Relaxed structures: P-31m Ta2N(11-2-1) on F-43m ZnTe(110)

2 cells of Ta2N(11-2-1) on 4 of ZnTe(110), with [1-21-3] along [1-1-2]; the film is strained by +3.9% and −1.3% in the plane and −0.6% along its normal. The learned potential PET-MAD placed the film on the substrate, for up to three pairs of terminations. DFT then relaxed up to 6 Å on each side of the interface, with the rest of the substrate held and the rest of the film rigid, and the same atoms of each slab alone.

The interface (30 N, 60 Ta, 36 Te and 36 Zn atoms), relaxed in r2SCAN+rVV10:
162
Lattice="4.303 6.0853 0 -12.909 6.0853 0 0 0 43.2" pbc="T T F"
Te -6.458 4.4 6.683
Te -2.155 4.4 6.683
Te 2.148 4.4 6.683
Te -6.458 10.485 6.683
Zn -8.611 5.62 7.411
Zn -4.308 5.62 7.411
Zn -0.005 5.62 7.411
Zn -8.611 11.705 7.411
Zn -6.456 3.059 8.944
Zn -2.153 3.059 8.944
Zn 2.15 3.059 8.944
Zn -6.456 9.144 8.944
Te -0.003 1.528 9.048
Te -8.609 7.613 9.048
Te -4.306 7.614 9.048
Te -0.003 7.614 9.048
Te -6.454 4.547 11.152
Te -2.151 4.547 11.152
Te 2.152 4.547 11.152
Zn -8.605 6.075 11.195
Zn -4.302 6.075 11.195
Zn 0.001 6.075 11.195
Te -6.454 10.633 11.152
Zn -8.605 12.16 11.195
Te 0 1.521 13.318
Zn -6.454 3.043 13.318
Zn -2.151 3.043 13.318
Zn 2.152 3.043 13.318
Te -8.606 7.607 13.318
Te -4.303 7.607 13.318
Te 0 7.607 13.318
Zn -6.455 9.128 13.318
Zn 0 0 15.469
Te -6.455 4.564 15.469
Te -2.152 4.564 15.469
Te 2.151 4.564 15.469
Zn -8.606 6.085 15.469
Zn -4.303 6.085 15.469
Zn 0 6.085 15.469
Te -6.455 10.649 15.469
Te 0 1.521 17.621
Zn -6.454 3.043 17.621
Zn -2.151 3.043 17.621
Zn 2.152 3.043 17.621
Te -8.606 7.607 17.621
Te -4.303 7.607 17.621
Te 0 7.607 17.621
Zn -6.455 9.128 17.621
Te -6.499 4.637 19.734
Zn 0.019 5.984 19.681
Te -6.459 10.667 19.717
Te 2.167 4.524 19.777
Te -2.163 4.568 19.802
Zn -8.647 6.148 19.802
Zn -4.323 6.121 19.835
Zn -8.605 12.161 19.752
Te -0.028 7.662 21.668
Zn -6.526 9.044 21.73
Zn -2.075 2.913 21.834
Zn -6.499 3.1 21.834
Zn 2.007 2.965 21.882
Te -0.016 1.29 22.007
Te -8.683 7.564 22.01
Te -4.328 7.625 22.051
Te -5.458 4.263 23.994
Te 1.37 4.606 24.081
Te -6.461 10.466 24.064
Zn 0.085 7.185 24.201
Zn -11.226 7.205 24.279
Zn -5.678 7.204 24.333
Te -2.014 3.528 24.519
Zn -8.465 6.724 24.701
Ta 0.062 2.527 26.191
Ta -0.751 5.538 26.154
Ta -1.453 8.563 26.228
Ta -7.159 8.707 26.205
N -1.03 0.653 26.334
Ta -6.502 5.526 26.271
N -2.524 6.728 26.27
N -8.94 9.809 26.346
Ta -7.889 11.663 26.335
N -7.552 3.615 26.38
Ta -3.636 4.874 26.534
Ta -2.86 1.756 26.604
Ta -9.339 4.725 26.573
Ta -10.009 7.969 26.582
Ta 2.205 4.872 26.705
Ta -4.282 7.836 26.744
N 0.298 4.292 27.457
N -6.209 7.305 27.488
Ta -0.869 0.714 28.539
Ta -7.333 3.713 28.535
Ta -1.566 3.763 28.458
Ta -8.045 6.781 28.488
Ta -2.299 6.763 28.508
Ta -8.75 9.85 28.539
N -3.416 4.843 28.637
N -2.682 1.851 28.666
N -9.143 4.865 28.668
N -9.861 7.899 28.679
Ta 1.222 2.93 28.846
Ta -4.509 2.944 28.881
Ta -10.954 5.986 28.888
Ta -5.253 5.953 28.858
Ta 0.497 5.991 28.861
Ta -5.963 9.03 28.857
N -2.035 8.478 29.849
N -8.491 11.548 29.858
Ta -2.43 1.895 30.814
Ta -8.882 4.925 30.816
Ta -3.148 4.93 30.794
Ta 2.574 4.925 30.822
Ta -9.606 7.966 30.809
Ta -3.877 7.957 30.809
N 1.49 2.992 30.966
N -4.959 6.029 30.975
N 0.769 6.061 30.98
N -5.685 9.098 30.98
Ta 0.381 1.072 31.178
Ta -6.074 4.115 31.178
Ta -0.325 4.124 31.185
Ta -6.779 7.167 31.185
Ta -1.044 7.176 31.183
Ta -7.498 10.218 31.183
N -2.167 3.603 32.144
N -8.621 6.646 32.144
Ta -3.987 3.079 33.125
Ta 1.717 3.072 33.129
Ta -10.442 6.121 33.125
Ta -4.738 6.115 33.129
Ta 0.989 6.099 33.139
Ta -5.466 9.142 33.139
N 0.644 1.141 33.331
N -5.81 4.184 33.331
N -0.789 7.237 33.333
N -7.243 10.279 33.333
Ta -1.149 2.282 33.467
Ta -7.603 5.325 33.467
Ta -1.858 5.28 33.479
Ta -8.312 8.323 33.479
Ta -2.612 8.333 33.549
Ta -9.067 11.376 33.549
N 1.954 4.734 34.465
N -4.501 7.777 34.465
Ta 0.04 4.207 35.312
Ta -6.414 7.249 35.312
Ta 0.824 1.22 35.458
Ta -5.631 4.263 35.458
Ta -0.624 7.265 35.486
Ta -7.079 10.307 35.486
Ta -3.505 6.34 35.622
Ta 2.2 6.532 35.579
Ta -9.959 9.383 35.622
Ta -4.254 9.574 35.579
N -1.013 2.306 35.748
Ta -2.859 3.385 35.743
N -7.468 5.349 35.748
Ta -9.313 6.428 35.743
N -1.722 5.297 35.789
N -8.176 8.34 35.789
N -4.626 2.876 36.528
N -11.081 5.918 36.528

The strained slab of P-31m Ta2N(11-2-1) alone (30 N and 60 Ta atoms), relaxed in r2SCAN+rVV10:
90
Lattice="4.303 6.0853 0 -12.909 6.0853 0 0 0 24" pbc="T T F"
N -1.101 0.626 6.845
N -7.556 3.668 6.844
N -2.536 6.723 6.805
N -8.991 9.765 6.805
Ta 0.012 2.442 6.994
Ta -6.442 5.485 6.994
Ta -0.743 5.703 6.967
Ta -1.396 8.638 7.002
Ta -7.197 8.746 6.967
Ta -7.85 11.681 7.002
Ta -2.946 1.659 7.212
Ta -9.4 4.701 7.212
Ta -3.651 4.827 7.2
Ta -10.106 7.87 7.2
Ta 2.173 4.792 7.264
Ta -4.282 7.835 7.264
N 0.281 4.268 8.098
N -6.174 7.31 8.098
Ta -0.918 0.636 9.146
Ta -7.373 3.679 9.146
Ta -1.587 3.718 9.086
Ta -8.041 6.761 9.086
Ta -2.357 6.769 9.138
Ta -8.811 9.812 9.138
N -2.72 1.818 9.281
N -3.437 4.811 9.284
N -9.175 4.861 9.281
N -9.891 7.854 9.284
Ta -4.535 2.911 9.528
Ta 1.213 2.904 9.491
Ta -5.242 5.947 9.491
Ta 0.503 5.948 9.495
Ta -10.989 5.954 9.527
Ta -5.951 8.991 9.495
N -2.069 8.464 10.484
N -8.523 11.507 10.484
Ta -2.427 1.867 11.43
Ta -8.882 4.91 11.43
Ta -3.149 4.903 11.416
Ta 2.554 4.887 11.444
Ta -9.603 7.946 11.416
Ta -3.9 7.93 11.444
N 1.474 2.954 11.606
N -4.98 5.997 11.606
N 0.748 6.039 11.615
N -5.707 9.081 11.615
Ta 0.361 1.041 11.799
Ta -6.093 4.084 11.799
Ta -0.344 4.094 11.805
Ta -6.799 7.136 11.805
Ta -1.063 7.145 11.803
Ta -7.518 10.188 11.803
N -2.186 3.573 12.764
N -8.641 6.615 12.764
Ta -4.007 3.048 13.745
Ta 1.697 3.042 13.749
Ta -10.461 6.091 13.745
Ta -4.757 6.085 13.749
Ta 0.969 6.068 13.759
Ta -5.485 9.111 13.759
N 0.625 1.11 13.951
N -5.83 4.153 13.951
N -0.808 7.206 13.954
N -7.263 10.249 13.954
Ta -1.168 2.252 14.087
Ta -1.878 5.249 14.099
Ta -7.623 5.294 14.087
Ta -8.332 8.292 14.099
Ta -2.632 8.302 14.17
Ta -9.086 11.345 14.17
N 1.934 4.703 15.085
N -4.52 7.746 15.085
Ta 0.021 4.176 15.933
Ta -6.434 7.219 15.933
Ta 0.804 1.19 16.079
Ta -5.65 4.233 16.079
Ta -0.644 7.234 16.107
Ta -7.098 10.277 16.107
Ta -3.524 6.31 16.243
Ta 2.181 6.501 16.2
Ta -9.979 9.352 16.243
Ta -4.274 9.544 16.2
N -1.033 2.275 16.368
Ta -2.878 3.354 16.364
N -7.487 5.318 16.368
N -1.741 5.266 16.41
Ta -9.333 6.397 16.364
N -8.196 8.309 16.41
N -4.646 2.845 17.149
N -11.1 5.888 17.149

The interface (30 N, 60 Ta, 36 Te and 36 Zn atoms), relaxed in r2SCAN+rVV10:
162
Lattice="4.303 6.0853 0 -12.909 6.0853 0 0 0 43.2" pbc="T T F"
Te -6.458 4.4 7.026
Te -2.155 4.4 7.026
Te 2.148 4.4 7.026
Te -6.458 10.485 7.026
Zn -8.611 5.62 7.754
Zn -4.308 5.62 7.754
Zn -0.005 5.62 7.754
Zn -8.611 11.705 7.754
Zn -6.456 3.059 9.287
Zn -2.153 3.059 9.287
Zn 2.15 3.059 9.287
Zn -6.456 9.144 9.287
Te -0.003 1.528 9.392
Te -8.609 7.613 9.392
Te -4.306 7.614 9.392
Te -0.003 7.614 9.392
Te -6.454 4.547 11.495
Te -2.151 4.547 11.495
Te 2.152 4.547 11.495
Zn -8.605 6.075 11.539
Zn -4.302 6.075 11.539
Zn 0.001 6.075 11.539
Te -6.454 10.633 11.495
Zn -8.605 12.16 11.539
Te 0 1.521 13.661
Zn -6.454 3.043 13.661
Zn -2.151 3.043 13.661
Zn 2.152 3.043 13.661
Te -8.606 7.607 13.661
Te -4.303 7.607 13.661
Te 0 7.607 13.661
Zn -6.455 9.128 13.661
Zn 0 0 15.813
Te -6.455 4.564 15.813
Te -2.152 4.564 15.813
Te 2.151 4.564 15.813
Zn -8.606 6.085 15.813
Zn -4.303 6.085 15.813
Zn 0 6.085 15.813
Te -6.455 10.649 15.813
Te 0 1.521 17.964
Zn -6.454 3.043 17.964
Zn -2.151 3.043 17.964
Zn 2.152 3.043 17.964
Te -8.606 7.607 17.964
Te -4.303 7.607 17.964
Te 0 7.607 17.964
Zn -6.455 9.128 17.964
Te -6.432 10.667 20.037
Te -6.449 4.61 20.064
Te -2.108 4.556 20.123
Zn -8.595 6.101 20.13
Zn -4.257 6.063 20.115
Zn 0.016 6.109 20.136
Zn -8.602 12.127 20.075
Te 2.149 4.559 20.166
Zn -6.426 8.894 21.909
Te 0.076 1.464 22.219
Zn -6.511 3.089 22.17
Te -0.003 7.722 22.235
Zn -2.04 3.017 22.251
Te -4.244 7.512 22.305
Te -8.635 7.551 22.324
Zn 2.185 3.093 22.363
Te -6.568 10.29 24.175
Te -6.836 4.514 24.384
Te -1.623 4.35 24.518
Zn -12.578 6.43 24.548
Zn -0.801 6.832 24.528
Zn -7.352 7.153 24.691
Te 2.28 4.162 24.89
Zn -4.356 7.237 25.009
N -2.274 7.733 25.753
Ta -4.761 2.249 26.721
Ta -11.045 5.331 26.662
Ta -5.387 5.254 26.715
Ta 0.388 5.458 26.657
N -10.032 7.175 26.723
Ta -6.106 8.5 26.661
Ta 1.069 2.158 26.764
N -3.693 4.13 26.839
N 1.393 7.352 26.78
Ta -2.612 6.104 26.93
Ta -3.216 9.182 26.891
N -4.949 10.33 26.877
Ta 3.23 6.414 26.999
Ta -8.869 8.951 27.023
Ta -1.877 3.156 27.094
Ta -8.25 6.088 27.225
N -8.556 10.885 27.223
N 0.06 3.641 27.873
N -6.344 6.677 27.917
Ta 1.884 4.184 28.911
Ta -4.518 7.204 28.905
Ta -3.8 4.141 29.005
Ta -10.262 7.163 28.971
Ta 1.203 7.236 28.976
Ta -5.257 10.221 28.985
N -2.701 6.091 29.105
N 3.001 6.08 29.113
N -9.203 9.094 29.112
N -3.425 9.109 29.076
Ta -0.174 1.941 29.303
Ta -6.612 4.91 29.301
Ta -0.895 4.975 29.281
Ta -7.311 7.998 29.314
Ta -1.619 7.981 29.285
Ta -8.087 11.037 29.325
N -4.103 2.45 30.303
N -10.563 5.477 30.303
Ta -2.251 2.959 31.249
Ta -8.705 6.002 31.249
Ta -2.965 6.008 31.249
Ta -9.42 9.051 31.249
Ta 2.755 5.993 31.253
Ta -3.699 9.035 31.253
N -0.437 1.841 31.436
N -6.891 4.884 31.436
N -1.161 4.895 31.433
N -7.616 7.938 31.433
Ta -5.087 3.772 31.619
Ta 0.648 3.781 31.62
Ta -11.541 6.815 31.619
Ta -5.806 6.823 31.62
Ta -0.057 6.833 31.614
Ta -6.511 9.876 31.614
N 2.492 4.301 32.577
N -3.962 7.344 32.577
Ta -0.671 1.817 33.559
Ta -1.396 4.816 33.556
Ta -7.126 4.86 33.559
Ta -7.851 7.859 33.556
Ta -2.136 7.876 33.557
Ta -8.591 10.918 33.557
N -5.331 3.706 33.775
N -11.785 6.748 33.775
N -0.314 6.772 33.775
N -6.768 9.814 33.775
Ta 1.486 5.627 33.901
Ta -4.246 5.66 33.914
Ta -10.701 8.703 33.914
Ta -4.968 8.669 33.901
Ta -3.495 2.61 33.963
Ta -9.949 5.653 33.963
N -1.633 3.165 34.912
N -8.088 6.207 34.912
Ta -5.535 3.74 35.849
Ta 0.291 3.693 35.756
Ta -0.522 6.621 35.834
Ta -6.163 6.736 35.756
Ta -11.989 6.783 35.849
Ta -6.976 9.663 35.834
Ta -1.849 1.393 36.096
Ta -8.304 4.436 36.096
Ta 3.157 4.5 36.057
Ta -2.589 4.585 36.137
Ta -3.297 7.543 36.057
Ta -9.043 7.628 36.137
N -4.371 5.638 36.204
N 1.357 5.627 36.165
N -10.825 8.68 36.204
N -5.098 8.669 36.165

The strained slab of P-31m Ta2N(11-2-1) alone (30 N and 60 Ta atoms), relaxed in r2SCAN+rVV10:
90
Lattice="4.303 6.0853 0 -12.909 6.0853 0 0 0 24" pbc="T T F"
N -2.178 7.825 6.816
N -8.632 10.868 6.816
N -3.557 4.177 7.59
N -10.012 7.219 7.59
N 1.464 7.256 7.627
N -4.991 10.298 7.627
Ta -4.713 2.238 7.659
Ta -11.167 5.281 7.659
Ta 1.09 2.126 7.793
Ta -5.365 5.168 7.793
Ta 0.335 5.424 7.833
Ta -6.12 8.467 7.833
Ta -2.467 6.146 7.882
Ta 3.286 6.151 7.899
Ta -8.921 9.189 7.882
Ta -3.169 9.193 7.899
Ta -1.824 3.073 8.027
Ta -8.278 6.115 8.027
N 0.059 3.59 8.895
N -6.395 6.632 8.895
Ta -3.732 4.125 9.906
Ta 1.945 4.134 9.856
Ta -10.187 7.168 9.906
Ta -4.51 7.176 9.856
Ta 1.282 7.23 9.917
Ta -5.173 10.272 9.917
N -2.672 6.089 10.036
N 3.074 6.051 10.033
N -9.126 9.132 10.036
N -3.381 9.093 10.033
Ta -0.893 4.944 10.249
Ta -7.348 7.987 10.249
Ta -1.567 7.989 10.242
Ta -8.021 11.032 10.242
Ta -0.174 1.904 10.255
Ta -6.628 4.947 10.255
N -4.055 2.437 11.243
N -10.509 5.48 11.243
Ta -2.225 2.951 12.194
Ta -8.679 5.993 12.194
Ta -2.939 6 12.194
Ta 2.781 5.984 12.198
Ta -9.393 9.042 12.194
Ta -3.673 9.027 12.198
N -0.411 1.833 12.38
N -6.865 4.875 12.38
N -1.135 4.887 12.377
N -7.589 7.93 12.377
Ta -5.061 3.764 12.563
Ta 0.675 3.772 12.565
Ta -11.515 6.806 12.563
Ta -5.78 6.815 12.565
Ta -0.031 6.825 12.558
Ta -6.485 9.867 12.558
N 2.518 4.293 13.522
N -3.936 7.335 13.522
Ta -0.645 1.809 14.504
Ta -1.37 4.808 14.5
Ta -7.099 4.852 14.504
Ta -7.825 7.85 14.5
Ta -2.11 7.867 14.502
Ta -8.564 10.91 14.502
N -5.305 3.697 14.72
N -11.759 6.74 14.72
N -0.288 6.763 14.719
N -6.742 9.806 14.719
Ta 1.513 5.618 14.846
Ta -4.942 8.661 14.846
Ta -3.469 2.602 14.907
Ta -9.923 5.644 14.907
Ta -4.22 5.652 14.859
Ta -10.675 8.695 14.859
N -1.607 3.156 15.857
N -8.061 6.199 15.857
Ta 0.318 3.685 16.7
Ta -6.137 6.727 16.7
Ta -5.509 3.732 16.794
Ta -0.495 6.612 16.778
Ta -11.963 6.775 16.794
Ta -6.95 9.655 16.778
Ta -1.823 1.385 17.04
Ta -8.278 4.427 17.04
Ta -3.271 7.534 17.002
Ta -9.725 10.577 17.002
Ta -2.563 4.577 17.081
N -4.345 5.629 17.149
N 1.383 5.618 17.11
Ta -9.017 7.619 17.081
N -10.799 8.672 17.149
N -5.071 8.661 17.11
